Relaxed structures: Rh2Cd5

One point defect at a time was put into Rh2Cd5: Rh vacancy; Cd vacancy (site 3 of 3); Ar interstitial. The perfect cell has 28 atoms. Its lattice was held, and the atoms relaxed.

Rh2Cd5 (Pbam), relaxed in r2SCAN:
{"group": "Pbam", "cell": {"a": 5.659, "b": 10.668, "c": 4.374}, "sites": [["Cd", "2b", 0, 0, 0.5], ["Cd", "4g", 0.1641, 0.4025, 0], ["Cd", "4h", 0.1036, 0.7241, 0.5], ["Rh", "4g", 0.1423, 0.1448, 0]]}

Rh2Cd5 (Pbam), relaxed in PBEsol:
{"group": "Pbam", "cell": {"a": 5.608, "b": 10.599, "c": 4.335}, "sites": [["Cd", "2b", 0, 0, 0.5], ["Cd", "4g", 0.1639, 0.4027, 0], ["Cd", "4h", 0.1002, 0.7244, 0.5], ["Rh", "4g", 0.143, 0.1449, 0]]}

A neutral Rh vacancy in Rh2Cd5 (Pbam), 28-atom cell, relaxed in r2SCAN:
27
Lattice="-5.6587 0 -4.3741 5.6587 0 -4.3741 0 -10.6677 0" pbc="T T T"
Cd 0.051 -10.638 -6.587
Cd 2.203 -8.323 -6.621
Cd 2.772 -5.345 -6.553
Cd 0.584 -2.927 -6.553
Cd -2.233 -2.398 -6.577
Cd -0.626 -7.679 -6.498
Cd -1.825 -9.634 -4.374
Cd 3.898 -9.596 -4.374
Rh 0.857 -9.101 -4.374
Rh -2.143 -6.885 -4.374
Rh 3.655 -6.883 -4.374
Cd -4.819 -6.492 -4.374
Cd 0.941 -6.352 -4.374
Cd -0.964 -4.298 -4.374
Cd 4.724 -4.301 -4.374
Rh -3.684 -3.838 -4.374
Rh 2.011 -3.765 -4.374
Rh -0.8 -1.537 -4.374
Rh 4.912 -1.53 -4.374
Cd -3.705 -1.072 -4.374
Cd 1.946 -0.994 -4.374
Cd 0.051 -10.638 -2.161
Cd -0.626 -7.679 -2.25
Cd 2.772 -5.345 -2.196
Cd 0.584 -2.927 -2.195
Cd -2.233 -2.398 -2.171
Cd 2.203 -8.323 -2.127

A neutral Rh vacancy in Rh2Cd5 (Pbam), 28-atom cell, relaxed in PBEsol:
27
Lattice="-5.6081 0 -4.3347 5.6081 0 -4.3347 0 -10.5994 0" pbc="T T T"
Cd 2.197 -8.276 -6.573
Cd 0.058 -10.566 -6.533
Cd 2.743 -5.312 -6.492
Cd 0.563 -2.902 -6.495
Cd -2.232 -2.385 -6.511
Cd -0.605 -7.639 -6.449
Cd -1.803 -9.571 -4.335
Cd 3.867 -9.538 -4.335
Rh 0.859 -9.036 -4.335
Rh -2.107 -6.832 -4.335
Rh 3.607 -6.844 -4.335
Cd -4.772 -6.453 -4.335
Cd 0.916 -6.308 -4.335
Cd -0.954 -4.263 -4.335
Cd 4.68 -4.283 -4.335
Rh -3.654 -3.809 -4.335
Rh 1.988 -3.74 -4.335
Rh -0.784 -1.522 -4.335
Rh 4.859 -1.534 -4.335
Cd -3.673 -1.049 -4.335
Cd 1.938 -0.985 -4.335
Cd -0.605 -7.639 -2.22
Cd 2.743 -5.312 -2.177
Cd 0.563 -2.902 -2.174
Cd -2.232 -2.385 -2.159
Cd 0.058 -10.566 -2.136
Cd 2.197 -8.276 -2.096

A neutral Cd vacancy (site 3 of 3) in Rh2Cd5 (Pbam), 28-atom cell, relaxed in r2SCAN:
27
Lattice="-5.6587 0 -4.3741 5.6587 0 -4.3741 0 -10.6677 0" pbc="T T T"
Cd 2.223 -8.261 -6.561
Cd -0.601 -7.785 -6.561
Cd -2.725 -5.355 -6.561
Cd -2.066 -2.395 -6.561
Cd -0.064 -0.157 -6.561
Cd -0.735 -4.195 -4.479
Rh -3.469 -3.82 -4.451
Rh 4.72 -1.473 -4.503
Cd -1.996 -9.617 -4.374
Cd 3.662 -9.617 -4.374
Rh 0.736 -9.147 -4.405
Rh -1.977 -6.847 -4.372
Rh 3.682 -6.847 -4.376
Cd -4.689 -6.377 -4.373
Cd 0.969 -6.377 -4.375
Cd 1.79 -1.113 -4.409
Rh -4.923 -9.147 -4.343
Cd 4.924 -4.195 -4.269
Rh 2.19 -3.82 -4.297
Cd -3.868 -1.113 -4.34
Rh -0.939 -1.473 -4.245
Cd -0.021 -10.618 -2.187
Cd 2.199 -8.28 -2.187
Cd -0.595 -7.7 -2.187
Cd -2.811 -5.308 -2.187
Cd 0.612 -2.905 -2.187
Cd -2.451 -2.471 -2.187

A neutral Cd vacancy (site 3 of 3) in Rh2Cd5 (Pbam), 28-atom cell, relaxed in PBEsol:
27
Lattice="-5.6081 0 -4.3347 5.6081 0 -4.3347 0 -10.5994 0" pbc="T T T"
Cd 2.222 -8.198 -6.502
Cd -0.579 -7.739 -6.502
Cd -2.71 -5.322 -6.502
Cd -2.064 -2.388 -6.502
Cd -0.067 -0.156 -6.502
Rh 4.672 -1.469 -4.459
Rh 0.732 -9.091 -4.366
Cd -0.728 -4.172 -4.443
Rh -3.447 -3.794 -4.408
Cd 1.776 -1.101 -4.363
Cd -1.981 -9.553 -4.335
Cd 3.627 -9.553 -4.334
Rh -4.876 -9.091 -4.304
Rh -1.952 -6.796 -4.332
Rh 3.656 -6.796 -4.337
Cd -4.648 -6.339 -4.333
Cd 0.96 -6.339 -4.336
Rh 2.161 -3.794 -4.262
Cd -3.832 -1.101 -4.306
Cd 4.88 -4.172 -4.226
Rh -0.936 -1.469 -4.21
Cd -0.026 -10.551 -2.167
Cd 2.199 -8.219 -2.167
Cd -0.571 -7.66 -2.167
Cd -2.781 -5.273 -2.167
Cd 0.587 -2.881 -2.167
Cd -2.444 -2.455 -2.167

A neutral Ar interstitial in Rh2Cd5 (Pbam), 28-atom cell, relaxed in r2SCAN:
29
Lattice="-5.6587 0 -4.3741 5.6587 0 -4.3741 0 -10.6677 0" pbc="T T T"
Cd 2.192 -8.358 -6.561
Cd -0.688 -7.817 -6.561
Cd -2.717 -5.347 -6.561
Cd 2.713 -5.32 -6.561
Cd 0.683 -2.85 -6.561
Cd -2.198 -2.309 -6.561
Cd -0.003 0.001 -6.561
Cd 0.908 -6.429 -4.612
Cd -0.913 -4.237 -4.611
Cd -1.937 -9.637 -4.422
Rh -4.896 -9.145 -4.378
Rh 0.762 -9.145 -4.37
Rh -2.095 -6.905 -4.39
Rh 3.564 -6.905 -4.358
Rh -3.57 -3.762 -4.358
Rh 2.089 -3.762 -4.39
Rh -0.768 -1.522 -4.37
Rh 4.891 -1.522 -4.378
Cd 1.931 -1.03 -4.423
Cd 3.722 -9.637 -4.326
Cd -3.728 -1.03 -4.326
Cd -4.751 -6.429 -4.136
Cd 4.745 -4.237 -4.137
Cd 2.151 -8.247 -2.187
Cd -0.715 -7.987 -2.187
Ar -0.002 -5.334 -2.187
Cd 0.709 -2.68 -2.187
Cd -2.157 -2.42 -2.187
Cd -0.003 0.001 -2.187

A neutral Ar interstitial in Rh2Cd5 (Pbam), 28-atom cell, relaxed in PBEsol:
29
Lattice="-5.6081 0 -4.3347 5.6081 0 -4.3347 0 -10.5994 0" pbc="T T T"
Cd 2.19 -8.296 -6.502
Cd -0.668 -7.773 -6.502
Cd -2.694 -5.314 -6.502
Cd 2.687 -5.285 -6.502
Cd 0.662 -2.825 -6.502
Cd -2.195 -2.302 -6.502
Cd -0.003 0.001 -6.502
Cd 0.897 -6.387 -4.568
Cd -0.902 -4.212 -4.569
Cd -1.921 -9.574 -4.383
Cd 1.916 -1.025 -4.383
Cd 3.687 -9.574 -4.286
Rh -4.846 -9.086 -4.338
Rh 0.762 -9.086 -4.331
Rh -2.066 -6.855 -4.344
Rh 3.542 -6.855 -4.326
Rh -3.548 -3.743 -4.326
Rh 2.061 -3.743 -4.344
Rh -0.767 -1.512 -4.331
Rh 4.841 -1.512 -4.338
Cd -3.693 -1.025 -4.286
Cd -4.712 -6.387 -4.101
Cd 4.706 -4.212 -4.1
Cd 2.148 -8.186 -2.167
Cd -0.688 -7.933 -2.167
Ar -0.004 -5.298 -2.167
Cd 0.683 -2.665 -2.167
Cd -2.154 -2.412 -2.167
Cd -0.003 0.001 -2.167
